Relaxed structures from a DFT study of the etch step (*O)2SiF2 + CF4(g) → (*O)SiF3 + *OCF3 (CF4 breaking the Si-O back bond; once the site has reacted with 1 HF) on amorphous SiO2 with 4.1 OH per nm²

They can include metastable forms, forms that only their symmetry keeps from distorting, and reference structures, such as a clean host or a free molecule. Many lattices were held, and may come from another functional. Learned potentials proposed many of the starting structures, and made any amorphous part.

A slab (1 C, 6 F, 12 H, 59 O and 29 Si atoms), relaxed in r2SCAN+rVV10 with the first 34 atoms held:
107
Lattice="12.0481 0 0 -0.1842 12.0409 0 0 0 25" pbc="T T F"
H 6.495 8.504 6
H 1.397 2.37 6.221
H 5.891 4.253 6.189
H 11.44 11.547 6.235
O 0.269 11.591 6.618
O 0.771 2.226 6.933
O 8.161 3.645 7.092
H 10.633 4.226 7.212
Si 6.606 3.958 7.436
Si 6.571 8.685 7.449
Si 0.771 0.764 7.654
O 7.192 10.182 7.744
H 2.94 4.14 7.884
Si 9.444 3.98 8.027
O 5.941 2.668 8.148
O 7.549 7.546 8.092
O 5.076 8.57 8.086
O 2.237 0.405 8.21
O 6.488 5.182 8.481
O 9.145 0.083 8.704
O 11.695 0.874 8.784
O 9.067 5.368 8.81
O 3.884 10.753 8.875
O 9.703 2.679 8.951
Si 7.654 6.183 8.968
Si 7.948 10.878 9.001
Si 3.326 0.06 9.347
Si 10.2 1.178 9.301
Si 4.285 9.267 9.312
O 8.806 9.659 9.647
O 2.968 8.441 9.835
O 6.863 11.426 10.101
O 5.329 9.28 10.562
O 2.308 11.819 10.685
Si 2.953 4.267 9.349
O 2.969 5.865 9.494
Si 5.347 2.515 9.644
O 4.478 1.149 9.657
O 4.321 3.705 10.002
O 1.72 3.572 10.176
O 7.357 6.469 10.528
O 6.601 2.636 10.646
Si 2.864 7.021 10.588
O 10.264 1.039 10.906
Si 9.267 9.532 11.198
O 1.447 6.797 11.346
O 10.81 9.914 11.403
O 4.164 7.034 11.571
Si 1.28 3.246 11.715
Si 7.153 11.567 11.707
O 11.718 3.072 11.776
O 9.008 8.055 11.772
O 9.042 3.157 11.885
Si 4.993 8.4 11.916
Si 10.366 2.212 12.029
Si 7.51 2.574 11.987
Si 7.699 7.117 11.958
O 8.365 10.557 12.076
Si 2.057 0.268 12.155
O 7.772 0.987 12.177
O 2.026 1.894 12.244
O 0.367 11.779 12.334
O 6.438 7.994 12.504
O 1.69 4.523 12.658
Si 11.625 10.427 12.697
Si 1.214 6.077 12.783
O 5.966 11.19 12.752
O 4.032 9.239 12.902
O 8.049 6.032 13.081
O 0.566 9.22 13.103
O 6.695 3.249 13.184
O 11.736 6.134 13.346
O 2.807 11.602 13.279
O 10.415 1.522 13.487
O 2.034 7.047 13.822
H 7.196 3.654 13.918
O 10.627 10.89 13.902
Si 3.44 10.283 13.99
F 3.905 2.889 14.182
Si 1.282 8.42 14.326
H 7.97 9.835 14.261
Si 6.131 11.058 14.376
Si 10.72 0.344 14.552
Si 8.279 6.116 14.687
O 7.149 9.839 14.773
Si 11.329 6.517 14.897
O 2.368 9.467 14.912
O 4.657 10.752 14.95
O 6.879 0.382 15.048
O 9.747 6.751 14.974
O 8.179 4.548 15.108
O 0.082 0.6 15.305
F 3.294 4.61 15.347
O 0.103 7.883 15.312
H 7.084 7.926 15.332
C 3.805 3.383 15.397
O 7.161 6.969 15.466
O 9.492 0.311 15.607
H 0.296 1.486 15.608
O 11.721 5.307 15.909
F 4.996 3.426 15.972
H 8.169 4.248 16.02
Si 8.031 0.663 16.134
F 2.994 2.613 16.124
H 0.537 5.346 16.326
F 7.957 2.189 16.538
F 7.57 11.891 17.448

A slab (1 C, 6 F, 12 H, 59 O and 29 Si atoms), relaxed in r2SCAN+rVV10 with the first 34 atoms held:
107
Lattice="12.0481 0 0 -0.1842 12.0409 0 0 0 25" pbc="T T F"
H 6.495 8.504 6
H 1.397 2.37 6.221
H 5.891 4.253 6.189
H 11.44 11.547 6.235
O 0.269 11.591 6.618
O 0.771 2.226 6.933
O 8.161 3.645 7.092
H 10.633 4.226 7.212
Si 6.606 3.958 7.436
Si 6.571 8.685 7.449
Si 0.771 0.764 7.654
O 7.192 10.182 7.744
H 2.94 4.14 7.884
Si 9.444 3.98 8.027
O 5.941 2.668 8.148
O 7.549 7.546 8.092
O 5.076 8.57 8.086
O 2.237 0.405 8.21
O 6.488 5.182 8.481
O 9.145 0.083 8.704
O 11.695 0.874 8.784
O 9.067 5.368 8.81
O 3.884 10.753 8.875
O 9.703 2.679 8.951
Si 7.654 6.183 8.968
Si 7.948 10.878 9.001
Si 3.326 0.06 9.347
Si 10.2 1.178 9.301
Si 4.285 9.267 9.312
O 8.806 9.659 9.647
O 2.968 8.441 9.835
O 6.863 11.426 10.101
O 5.329 9.28 10.562
O 2.308 11.819 10.685
Si 2.958 4.26 9.35
O 2.956 5.859 9.487
Si 5.352 2.514 9.644
O 4.476 1.151 9.66
O 4.332 3.709 10.003
O 1.736 3.546 10.181
O 7.356 6.477 10.529
O 6.617 2.628 10.632
Si 2.866 7.015 10.582
O 10.261 1.033 10.907
Si 9.269 9.54 11.199
O 1.455 6.787 11.35
O 10.82 9.907 11.394
O 4.178 7.018 11.551
Si 1.297 3.229 11.721
Si 7.158 11.566 11.711
O 11.734 3.049 11.783
O 9.007 8.063 11.768
O 9.051 3.148 11.895
Si 4.991 8.391 11.907
Si 10.372 2.202 12.029
Si 7.512 2.58 11.984
Si 7.696 7.133 11.958
O 8.392 10.589 12.059
Si 2.068 0.256 12.159
O 7.749 0.992 12.201
O 2.041 1.881 12.274
O 0.374 11.769 12.339
O 6.435 8.009 12.511
O 1.702 4.508 12.657
Si 11.642 10.404 12.686
Si 1.221 6.058 12.782
O 5.967 11.178 12.757
O 3.997 9.213 12.874
O 6.684 3.298 13.145
O 8.043 6.049 13.086
O 0.581 9.196 13.09
O 11.734 6.106 13.331
O 2.806 11.575 13.281
O 10.424 1.504 13.489
O 2.032 7.025 13.825
H 7.165 3.694 13.895
O 10.663 10.868 13.91
Si 3.426 10.244 13.979
Si 1.28 8.394 14.325
Si 6.072 11.185 14.389
Si 10.781 0.33 14.53
F 4.572 1.744 14.701
Si 8.274 6.172 14.687
Si 11.326 6.505 14.87
O 2.357 9.444 14.916
O 7.248 10.223 14.944
O 4.65 10.678 14.938
O 6.509 0.674 14.969
O 9.752 6.79 14.966
H 8.145 10.578 14.986
O 8.138 4.618 15.142
O 0.112 0.652 15.316
H 0.495 1.53 15.251
O 0.089 7.872 15.303
H 7.198 8.046 15.327
O 7.186 7.087 15.446
C 5.586 1.466 15.536
O 9.553 0.225 15.613
O 11.777 5.257 15.809
F 6.156 2.622 15.901
H 8.209 4.322 16.053
F 5.054 0.923 16.643
H -0.08 5.438 16.732
F 8.94 2.418 16.911
Si 9.164 0.862 17.026
F 7.85 0.205 17.56
F 10.289 0.641 18.092

A slab (1 C, 6 F, 12 H, 59 O and 29 Si atoms), relaxed in r2SCAN+rVV10 with the first 34 atoms held:
107
Lattice="12.0481 0 0 -0.1842 12.0409 0 0 0 25" pbc="T T F"
H 6.495 8.504 6
H 1.397 2.37 6.221
H 5.891 4.253 6.189
H 11.44 11.547 6.235
O 0.269 11.591 6.618
O 0.771 2.226 6.933
O 8.161 3.645 7.092
H 10.633 4.226 7.212
Si 6.606 3.958 7.436
Si 6.571 8.685 7.449
Si 0.771 0.764 7.654
O 7.192 10.182 7.744
H 2.94 4.14 7.884
Si 9.444 3.98 8.027
O 5.941 2.668 8.148
O 7.549 7.546 8.092
O 5.076 8.57 8.086
O 2.237 0.405 8.21
O 6.488 5.182 8.481
O 9.145 0.083 8.704
O 11.695 0.874 8.784
O 9.067 5.368 8.81
O 3.884 10.753 8.875
O 9.703 2.679 8.951
Si 7.654 6.183 8.968
Si 7.948 10.878 9.001
Si 3.326 0.06 9.347
Si 10.2 1.178 9.301
Si 4.285 9.267 9.312
O 8.806 9.659 9.647
O 2.968 8.441 9.835
O 6.863 11.426 10.101
O 5.329 9.28 10.562
O 2.308 11.819 10.685
Si 2.958 4.27 9.351
O 2.971 5.868 9.492
Si 5.346 2.516 9.639
O 4.479 1.15 9.659
O 4.329 3.709 10.006
O 1.732 3.57 10.181
O 7.353 6.454 10.535
O 6.624 2.645 10.61
Si 2.856 7.021 10.589
O 10.255 1.009 10.903
Si 9.266 9.536 11.204
O 1.442 6.796 11.345
O 10.819 9.877 11.414
O 4.159 7.034 11.57
Si 1.288 3.248 11.72
Si 7.153 11.575 11.71
O 11.731 3.042 11.758
O 9.074 3.143 11.809
O 8.971 8.064 11.786
Si 7.539 2.593 11.945
Si 4.974 8.409 11.915
Si 10.382 2.191 12.014
Si 7.669 7.122 11.962
O 8.403 10.609 12.06
Si 2.051 0.269 12.154
O 7.692 1.013 12.221
O 2.042 1.898 12.253
O 0.354 11.786 12.311
O 6.414 7.999 12.51
O 1.657 4.532 12.661
Si 11.637 10.42 12.696
O 5.983 11.137 12.746
Si 1.203 6.094 12.794
O 4.012 9.247 12.895
O 7.957 6.012 13.108
O 0.603 9.239 13.112
O 6.845 3.394 13.161
H 7.092 4.335 13.166
O 11.728 6.188 13.349
O 2.782 11.592 13.282
O 10.392 1.518 13.479
F 4.601 1.845 13.79
O 2.049 7.057 13.814
O 10.639 10.889 13.899
Si 3.437 10.288 13.996
F 4.143 3.949 14.051
Si 1.308 8.424 14.339
Si 6.144 11.032 14.373
Si 10.732 0.343 14.545
H 8.028 9.831 14.476
C 4.244 2.782 14.66
Si 8.317 6.272 14.703
O 9.694 7.131 14.752
O 7.123 9.799 14.814
Si 11.237 6.65 14.858
O 2.39 9.467 14.934
O 4.664 10.76 14.94
O 6.915 0.362 15
F 3.066 2.455 15.185
O 0.102 0.61 15.271
O 0.127 7.909 15.322
H 6.938 7.95 15.282
O 8.668 4.846 15.379
H 8.05 4.112 15.468
O 7.11 7.01 15.456
O 9.511 0.308 15.611
H 0.301 1.474 15.64
F 5.144 2.857 15.629
O 11.405 5.44 15.914
H 10.595 4.925 16.037
Si 8.05 0.769 16.057
F 8.003 2.339 16.219
F 7.736 0.162 17.468

A slab (1 C, 6 F, 12 H, 59 O and 29 Si atoms), relaxed in r2SCAN+rVV10 with the first 34 atoms held:
107
Lattice="12.0481 0 0 -0.1842 12.0409 0 0 0 25" pbc="T T F"
H 6.495 8.504 6
H 1.397 2.37 6.221
H 5.891 4.253 6.189
H 11.44 11.547 6.235
O 0.269 11.591 6.618
O 0.771 2.226 6.933
O 8.161 3.645 7.092
H 10.633 4.226 7.212
Si 6.606 3.958 7.436
Si 6.571 8.685 7.449
Si 0.771 0.764 7.654
O 7.192 10.182 7.744
H 2.94 4.14 7.884
Si 9.444 3.98 8.027
O 5.941 2.668 8.148
O 7.549 7.546 8.092
O 5.076 8.57 8.086
O 2.237 0.405 8.21
O 6.488 5.182 8.481
O 9.145 0.083 8.704
O 11.695 0.874 8.784
O 9.067 5.368 8.81
O 3.884 10.753 8.875
O 9.703 2.679 8.951
Si 7.654 6.183 8.968
Si 7.948 10.878 9.001
Si 3.326 0.06 9.347
Si 10.2 1.178 9.301
Si 4.285 9.267 9.312
O 8.806 9.659 9.647
O 2.968 8.441 9.835
O 6.863 11.426 10.101
O 5.329 9.28 10.562
O 2.308 11.819 10.685
Si 2.956 4.267 9.35
O 2.974 5.865 9.491
Si 5.349 2.514 9.645
O 4.479 1.148 9.658
O 4.324 3.704 10.003
O 1.723 3.576 10.182
O 7.358 6.472 10.527
O 6.607 2.633 10.642
Si 2.866 7.019 10.585
O 10.265 1.036 10.906
Si 9.271 9.532 11.196
O 1.448 6.79 11.34
O 10.815 9.918 11.393
O 4.165 7.033 11.569
Si 1.286 3.244 11.72
Si 7.154 11.563 11.707
O 11.725 3.061 11.781
O 9.012 8.056 11.771
O 9.047 3.15 11.89
Si 4.994 8.4 11.915
Si 10.37 2.204 12.034
Si 7.513 2.57 11.986
Si 7.701 7.12 11.956
O 8.369 10.556 12.075
Si 2.064 0.27 12.157
O 7.77 0.983 12.179
O 2.045 1.897 12.249
O 0.371 11.784 12.338
O 6.439 7.996 12.503
O 1.688 4.523 12.667
Si 11.629 10.427 12.689
Si 1.21 6.08 12.78
O 5.968 11.18 12.752
O 4.029 9.236 12.899
O 8.048 6.032 13.078
O 0.573 9.22 13.092
O 6.693 3.246 13.179
O 11.733 6.138 13.344
O 2.814 11.604 13.28
O 10.419 1.511 13.491
O 2.033 7.049 13.816
H 7.195 3.655 13.91
O 10.624 10.877 13.89
Si 3.441 10.28 13.989
Si 1.281 8.421 14.321
H 7.972 9.83 14.262
F 3.986 3.548 14.377
Si 6.132 11.051 14.376
Si 10.716 0.326 14.551
Si 8.277 6.12 14.683
O 7.153 9.836 14.777
Si 11.32 6.522 14.894
O 2.366 9.467 14.909
O 6.874 0.378 15.045
O 9.739 6.769 14.969
O 4.659 10.741 14.95
O 8.187 4.551 15.101
F 2.189 2.678 15.219
O 0.073 0.565 15.316
O 0.1 7.887 15.303
H 7.078 7.923 15.332
C 3.216 3.502 15.436
O 7.151 6.965 15.46
O 9.484 0.288 15.599
H 0.29 1.445 15.632
F 2.731 4.717 15.704
O 11.683 5.312 15.913
H 8.203 4.247 16.012
Si 8.029 0.664 16.124
H 0.542 5.248 16.222
F 7.972 2.196 16.503
F 3.903 3.073 16.482
F 7.56 11.917 17.452

A slab (1 C, 6 F, 12 H, 59 O and 29 Si atoms), relaxed in r2SCAN+rVV10 with the first 34 atoms held:
107
Lattice="12.0481 0 0 -0.1842 12.0409 0 0 0 25" pbc="T T F"
H 6.495 8.504 6
H 1.397 2.37 6.221
H 5.891 4.253 6.189
H 11.44 11.547 6.235
O 0.269 11.591 6.618
O 0.771 2.226 6.933
O 8.161 3.645 7.092
H 10.633 4.226 7.212
Si 6.606 3.958 7.436
Si 6.571 8.685 7.449
Si 0.771 0.764 7.654
O 7.192 10.182 7.744
H 2.94 4.14 7.884
Si 9.444 3.98 8.027
O 5.941 2.668 8.148
O 7.549 7.546 8.092
O 5.076 8.57 8.086
O 2.237 0.405 8.21
O 6.488 5.182 8.481
O 9.145 0.083 8.704
O 11.695 0.874 8.784
O 9.067 5.368 8.81
O 3.884 10.753 8.875
O 9.703 2.679 8.951
Si 7.654 6.183 8.968
Si 7.948 10.878 9.001
Si 3.326 0.06 9.347
Si 10.2 1.178 9.301
Si 4.285 9.267 9.312
O 8.806 9.659 9.647
O 2.968 8.441 9.835
O 6.863 11.426 10.101
O 5.329 9.28 10.562
O 2.308 11.819 10.685
Si 2.951 4.264 9.351
O 2.964 5.864 9.49
Si 5.349 2.516 9.646
O 4.479 1.149 9.658
O 4.323 3.706 10.001
O 1.723 3.569 10.188
O 7.356 6.474 10.525
O 6.604 2.64 10.646
Si 2.865 7.018 10.584
O 10.263 1.035 10.906
Si 9.272 9.535 11.197
O 1.451 6.795 11.347
O 10.817 9.917 11.398
O 4.169 7.028 11.563
Si 1.289 3.24 11.729
Si 7.155 11.563 11.707
O 11.727 3.053 11.791
O 9.011 8.059 11.77
O 9.045 3.148 11.893
Si 4.995 8.395 11.912
Si 10.368 2.201 12.036
Si 7.509 2.574 11.992
Si 7.701 7.121 11.954
O 8.377 10.565 12.074
Si 2.066 0.268 12.157
O 7.758 0.985 12.182
O 2.05 1.893 12.256
O 0.373 11.782 12.343
O 6.44 7.998 12.501
O 1.693 4.522 12.668
Si 11.634 10.423 12.693
O 5.971 11.165 12.749
Si 1.218 6.076 12.784
O 4.027 9.223 12.904
O 8.045 6.032 13.073
O 0.58 9.216 13.093
O 6.693 3.249 13.189
O 2.81 11.588 13.276
O 11.743 6.133 13.354
O 10.404 1.495 13.486
O 2.041 7.044 13.823
H 7.196 3.657 13.919
O 10.645 10.873 13.911
Si 3.443 10.271 13.988
Si 1.283 8.412 14.323
H 7.987 9.821 14.294
Si 6.138 11.039 14.372
Si 10.714 0.334 14.556
Si 8.278 6.139 14.678
F 4.005 1.923 14.805
O 7.151 9.822 14.783
Si 11.297 6.534 14.889
O 9.724 6.84 14.943
O 2.36 9.471 14.915
O 4.663 10.736 14.947
O 6.884 0.366 15.037
O 8.224 4.572 15.102
O 0.04 0.772 15.295
O 0.1 7.885 15.304
H 7.059 7.925 15.325
O 7.136 6.966 15.451
O 9.488 0.244 15.612
O 11.562 5.319 15.926
H 0.401 0.213 15.987
H 8.303 4.27 16.01
H 0.387 4.926 16.002
Si 8.033 0.656 16.121
C 3.621 1.801 16.059
F 2.915 0.683 16.211
F 2.862 2.837 16.396
F 7.991 2.193 16.476
F 4.681 1.756 16.853
F 7.55 11.928 17.457

A slab (1 C, 6 F, 12 H, 59 O and 29 Si atoms), relaxed in r2SCAN+rVV10 with the first 34 atoms held:
107
Lattice="12.0481 0 0 -0.1842 12.0409 0 0 0 25" pbc="T T F"
H 6.495 8.504 6
H 1.397 2.37 6.221
H 5.891 4.253 6.189
H 11.44 11.547 6.235
O 0.269 11.591 6.618
O 0.771 2.226 6.933
O 8.161 3.645 7.092
H 10.633 4.226 7.212
Si 6.606 3.958 7.436
Si 6.571 8.685 7.449
Si 0.771 0.764 7.654
O 7.192 10.182 7.744
H 2.94 4.14 7.884
Si 9.444 3.98 8.027
O 5.941 2.668 8.148
O 7.549 7.546 8.092
O 5.076 8.57 8.086
O 2.237 0.405 8.21
O 6.488 5.182 8.481
O 9.145 0.083 8.704
O 11.695 0.874 8.784
O 9.067 5.368 8.81
O 3.884 10.753 8.875
O 9.703 2.679 8.951
Si 7.654 6.183 8.968
Si 7.948 10.878 9.001
Si 3.326 0.06 9.347
Si 10.2 1.178 9.301
Si 4.285 9.267 9.312
O 8.806 9.659 9.647
O 2.968 8.441 9.835
O 6.863 11.426 10.101
O 5.329 9.28 10.562
O 2.308 11.819 10.685
Si 2.951 4.262 9.351
O 2.958 5.861 9.494
Si 5.35 2.516 9.646
O 4.479 1.15 9.658
O 4.324 3.707 10.002
O 1.726 3.559 10.185
O 7.358 6.472 10.526
O 6.608 2.644 10.642
Si 2.862 7.019 10.586
O 10.262 1.025 10.904
Si 9.273 9.535 11.195
O 1.448 6.8 11.35
O 10.823 9.899 11.388
O 4.167 7.028 11.563
Si 1.29 3.234 11.726
Si 7.158 11.568 11.708
O 11.73 3.042 11.788
O 9.006 8.062 11.774
O 9.06 3.141 11.889
Si 4.994 8.394 11.911
Si 10.375 2.188 12.037
Si 7.519 2.583 11.984
Si 7.7 7.12 11.955
O 8.387 10.575 12.071
Si 2.059 0.263 12.156
O 7.75 0.993 12.186
O 2.048 1.888 12.26
O 0.365 11.777 12.327
O 6.438 7.994 12.502
O 1.689 4.522 12.658
Si 11.643 10.409 12.679
Si 1.215 6.074 12.784
O 5.98 11.167 12.757
O 4.029 9.224 12.903
O 8.048 6.035 13.077
O 0.602 9.213 13.079
O 6.723 3.296 13.171
O 2.79 11.574 13.279
O 11.741 6.134 13.357
O 10.415 1.476 13.486
O 2.042 7.035 13.827
H 7.241 3.686 13.902
O 10.652 10.848 13.899
Si 3.444 10.269 13.989
F 4.489 1.789 14.056
Si 1.292 8.41 14.318
H 7.981 9.799 14.303
Si 6.143 11.033 14.38
Si 10.734 0.309 14.548
Si 8.282 6.137 14.681
O 7.142 9.801 14.784
F 3.363 3.428 14.906
Si 11.299 6.543 14.892
O 9.725 6.842 14.944
O 2.368 9.462 14.92
O 4.662 10.742 14.947
O 6.909 0.346 15.057
O 8.242 4.567 15.1
C 4.162 2.405 15.177
O 0.073 0.73 15.275
O 0.1 7.897 15.297
H 7.051 7.911 15.335
O 7.139 6.953 15.463
O 9.518 0.216 15.615
F 5.251 2.846 15.789
O 11.576 5.34 15.94
H 0.421 0.173 15.975
F 3.528 1.553 15.977
H 8.279 4.262 16.01
Si 8.069 0.636 16.132
H 0.423 5.024 16.08
F 8.044 2.175 16.479
F 7.591 11.914 17.473

A slab (2 F, 12 H, 59 O and 29 Si atoms), relaxed in r2SCAN+rVV10 with the first 34 atoms held:
102
Lattice="12.0481 0 0 -0.1842 12.0409 0 0 0 25" pbc="T T F"
H 6.495 8.504 6
H 1.397 2.37 6.221
H 5.891 4.253 6.189
H 11.44 11.547 6.235
O 0.269 11.591 6.618
O 0.771 2.226 6.933
O 8.161 3.645 7.092
H 10.633 4.226 7.212
Si 6.606 3.958 7.436
Si 6.571 8.685 7.449
Si 0.771 0.764 7.654
O 7.192 10.182 7.744
H 2.94 4.14 7.884
Si 9.444 3.98 8.027
O 5.941 2.668 8.148
O 7.549 7.546 8.092
O 5.076 8.57 8.086
O 2.237 0.405 8.21
O 6.488 5.182 8.481
O 9.145 0.083 8.704
O 11.695 0.874 8.784
O 9.067 5.368 8.81
O 3.884 10.753 8.875
O 9.703 2.679 8.951
Si 7.654 6.183 8.968
Si 7.948 10.878 9.001
Si 3.326 0.06 9.347
Si 10.2 1.178 9.301
Si 4.285 9.267 9.312
O 8.806 9.659 9.647
O 2.968 8.441 9.835
O 6.863 11.426 10.101
O 5.329 9.28 10.562
O 2.308 11.819 10.685
Si 2.958 4.268 9.351
O 2.971 5.867 9.49
Si 5.348 2.515 9.639
O 4.479 1.15 9.659
O 4.331 3.709 10.005
O 1.733 3.569 10.185
O 7.348 6.456 10.533
O 6.629 2.642 10.609
Si 2.858 7.02 10.587
O 10.257 1.021 10.905
Si 9.266 9.53 11.203
O 1.447 6.793 11.346
O 10.817 9.882 11.413
O 4.164 7.031 11.566
Si 1.293 3.248 11.726
Si 7.151 11.566 11.71
O 9.061 3.144 11.835
O 11.732 3.052 11.769
O 8.974 8.057 11.783
Si 4.974 8.408 11.914
Si 10.381 2.199 12.02
Si 7.529 2.581 11.955
Si 7.667 7.119 11.962
O 8.396 10.596 12.064
Si 2.06 0.269 12.158
O 7.7 1.001 12.218
O 2.043 1.897 12.257
O 0.367 11.778 12.327
O 6.415 8.002 12.51
O 1.68 4.531 12.666
Si 11.636 10.418 12.699
O 5.978 11.132 12.745
Si 1.214 6.09 12.796
O 4.003 9.245 12.887
O 7.948 6.006 13.103
O 0.593 9.229 13.11
O 6.789 3.33 13.177
H 6.958 4.285 13.193
O 2.81 11.608 13.284
O 11.739 6.176 13.35
O 10.4 1.518 13.482
O 2.056 7.059 13.814
O 10.634 10.887 13.899
Si 3.439 10.286 13.993
Si 1.306 8.421 14.338
H 8.037 9.844 14.439
Si 6.143 11.028 14.373
Si 10.718 0.34 14.548
Si 8.32 6.265 14.694
O 9.7 7.122 14.739
O 7.145 9.814 14.811
Si 11.241 6.64 14.856
O 2.381 9.475 14.926
O 4.67 10.732 14.943
O 6.882 0.372 14.998
O 0.076 0.603 15.301
O 0.129 7.901 15.323
H 6.96 7.954 15.286
O 8.672 4.841 15.373
H 8.057 4.103 15.454
O 7.12 7.011 15.453
O 9.481 0.304 15.593
H 0.269 1.472 15.66
O 11.404 5.432 15.915
Si 8.025 0.771 16.049
H 10.59 4.922 16.038
F 7.982 2.342 16.214
F 7.719 0.165 17.461

A slab (1 C, 6 F, 12 H, 59 O and 29 Si atoms), relaxed in r2SCAN+rVV10 with the first 34 atoms held:
107
Lattice="12.0481 0 0 -0.1842 12.0409 0 0 0 25" pbc="T T F"
H 6.495 8.504 6
H 1.397 2.37 6.221
H 5.891 4.253 6.189
H 11.44 11.547 6.235
O 0.269 11.591 6.618
O 0.771 2.226 6.933
O 8.161 3.645 7.092
H 10.633 4.226 7.212
Si 6.606 3.958 7.436
Si 6.571 8.685 7.449
Si 0.771 0.764 7.654
O 7.192 10.182 7.744
H 2.94 4.14 7.884
Si 9.444 3.98 8.027
O 5.941 2.668 8.148
O 7.549 7.546 8.092
O 5.076 8.57 8.086
O 2.237 0.405 8.21
O 6.488 5.182 8.481
O 9.145 0.083 8.704
O 11.695 0.874 8.784
O 9.067 5.368 8.81
O 3.884 10.753 8.875
O 9.703 2.679 8.951
Si 7.654 6.183 8.968
Si 7.948 10.878 9.001
Si 3.326 0.06 9.347
Si 10.2 1.178 9.301
Si 4.285 9.267 9.312
O 8.806 9.659 9.647
O 2.968 8.441 9.835
O 6.863 11.426 10.101
O 5.329 9.28 10.562
O 2.308 11.819 10.685
Si 2.964 4.267 9.351
O 2.979 5.865 9.489
Si 5.351 2.512 9.64
O 4.478 1.15 9.659
O 4.336 3.707 10.007
O 1.739 3.562 10.182
O 7.345 6.446 10.54
O 6.632 2.628 10.61
Si 2.866 7.018 10.587
O 10.265 1.026 10.905
Si 9.257 9.525 11.206
O 1.456 6.784 11.346
O 10.812 9.867 11.419
O 4.172 7.033 11.564
Si 1.301 3.244 11.723
Si 7.15 11.561 11.712
O 9.068 3.149 11.84
O 11.738 3.059 11.776
O 8.973 8.045 11.769
Si 4.972 8.415 11.916
Si 10.386 2.204 12.017
Si 7.538 2.575 11.951
Si 7.657 7.128 11.966
O 8.393 10.594 12.055
Si 2.055 0.262 12.155
O 7.722 0.997 12.216
O 2.032 1.886 12.259
O 0.366 11.756 12.32
O 6.418 8.033 12.509
O 1.706 4.519 12.662
Si 11.644 10.389 12.696
O 5.952 11.17 12.738
Si 1.236 6.075 12.795
O 3.986 9.245 12.878
O 7.92 6.046 13.148
O 0.588 9.196 13.12
O 6.795 3.341 13.162
H 7.068 4.269 13.256
O 2.793 11.603 13.288
O 11.763 6.144 13.355
O 10.41 1.513 13.481
O 2.079 7.043 13.81
O 10.671 10.884 13.914
Si 3.422 10.276 13.989
Si 1.315 8.391 14.346
Si 6.047 11.293 14.373
Si 10.799 0.344 14.515
F 4.362 2.473 14.649
Si 8.286 6.429 14.72
O 9.734 7.151 14.715
O 6.393 0.81 14.808
Si 11.247 6.609 14.852
O 2.375 9.46 14.93
O 4.638 10.749 14.935
O 7.232 10.377 14.981
H 7.164 8.326 15.223
H 8.066 10.809 15.215
O 0.125 0.666 15.292
O 0.16 7.845 15.34
O 7.165 7.37 15.381
H 0.364 1.572 15.501
Si 5.525 1.928 15.545
O 8.473 5.037 15.526
O 9.529 0.203 15.598
H 7.743 4.439 15.726
O 11.341 5.378 15.893
F 6.44 3.132 15.995
H 10.494 4.948 16.079
F 9.594 2.264 16.439
C 9.371 0.956 16.698
F 4.88 1.362 16.856
F 8.123 0.832 17.155
F 10.204 0.598 17.678

A slab (1 C, 6 F, 12 H, 59 O and 29 Si atoms), relaxed in r2SCAN+rVV10 with the first 34 atoms held:
107
Lattice="12.0481 0 0 -0.1842 12.0409 0 0 0 25" pbc="T T F"
H 6.495 8.504 6
H 1.397 2.37 6.221
H 5.891 4.253 6.189
H 11.44 11.547 6.235
O 0.269 11.591 6.618
O 0.771 2.226 6.933
O 8.161 3.645 7.092
H 10.633 4.226 7.212
Si 6.606 3.958 7.436
Si 6.571 8.685 7.449
Si 0.771 0.764 7.654
O 7.192 10.182 7.744
H 2.94 4.14 7.884
Si 9.444 3.98 8.027
O 5.941 2.668 8.148
O 7.549 7.546 8.092
O 5.076 8.57 8.086
O 2.237 0.405 8.21
O 6.488 5.182 8.481
O 9.145 0.083 8.704
O 11.695 0.874 8.784
O 9.067 5.368 8.81
O 3.884 10.753 8.875
O 9.703 2.679 8.951
Si 7.654 6.183 8.968
Si 7.948 10.878 9.001
Si 3.326 0.06 9.347
Si 10.2 1.178 9.301
Si 4.285 9.267 9.312
O 8.806 9.659 9.647
O 2.968 8.441 9.835
O 6.863 11.426 10.101
O 5.329 9.28 10.562
O 2.308 11.819 10.685
Si 2.946 4.266 9.35
O 2.959 5.865 9.485
Si 5.346 2.52 9.647
O 4.479 1.151 9.66
O 4.319 3.708 10
O 1.72 3.566 10.185
O 7.349 6.474 10.528
Si 2.867 7.017 10.586
O 6.593 2.656 10.666
O 10.262 1.028 10.905
Si 9.276 9.537 11.196
O 1.46 6.788 11.357
O 10.833 9.891 11.384
O 4.181 7.021 11.552
Si 1.294 3.238 11.73
Si 7.159 11.55 11.711
O 11.731 3.043 11.8
O 9.003 8.06 11.759
O 9.057 3.138 11.897
Si 4.986 8.4 11.908
Si 10.377 2.189 12.035
Si 7.519 2.571 11.994
Si 7.685 7.142 11.951
O 8.413 10.598 12.053
Si 2.07 0.268 12.157
O 7.729 0.984 12.196
O 2.048 1.889 12.251
O 0.38 11.765 12.341
O 6.433 8.029 12.507
O 1.698 4.516 12.664
Si 11.661 10.386 12.671
O 5.975 11.139 12.75
Si 1.229 6.068 12.797
O 3.983 9.219 12.87
O 8.002 6.062 13.094
O 0.606 9.186 13.077
O 6.767 3.271 13.232
O 2.813 11.597 13.283
O 11.75 6.14 13.354
O 10.405 1.467 13.486
H 7.317 3.795 13.839
O 2.063 7.033 13.826
O 10.688 10.841 13.907
Si 3.428 10.258 13.973
Si 1.303 8.394 14.324
Si 6.071 11.219 14.385
Si 10.803 0.304 14.513
F 4.316 2.254 14.536
Si 8.264 6.304 14.684
O 9.728 6.979 14.84
O 6.43 0.719 14.88
Si 11.283 6.577 14.875
O 2.355 9.47 14.916
O 4.646 10.695 14.933
O 7.237 10.269 14.981
H 8.083 10.684 15.202
O 0.096 0.796 15.262
O 8.258 4.786 15.282
O 0.124 7.885 15.313
H 7.154 8.166 15.302
O 7.155 7.204 15.423
Si 5.429 1.786 15.531
O 9.552 0.108 15.613
O 11.583 5.402 15.944
H 0.452 0.295 16
H 7.697 4.565 16.031
H 10.956 4.675 16
F 6.233 3.03 16.06
F 9.165 2.198 16.283
C 9.285 0.91 16.654
F 4.704 1.177 16.784
F 8.142 0.535 17.231
F 10.25 0.855 17.589
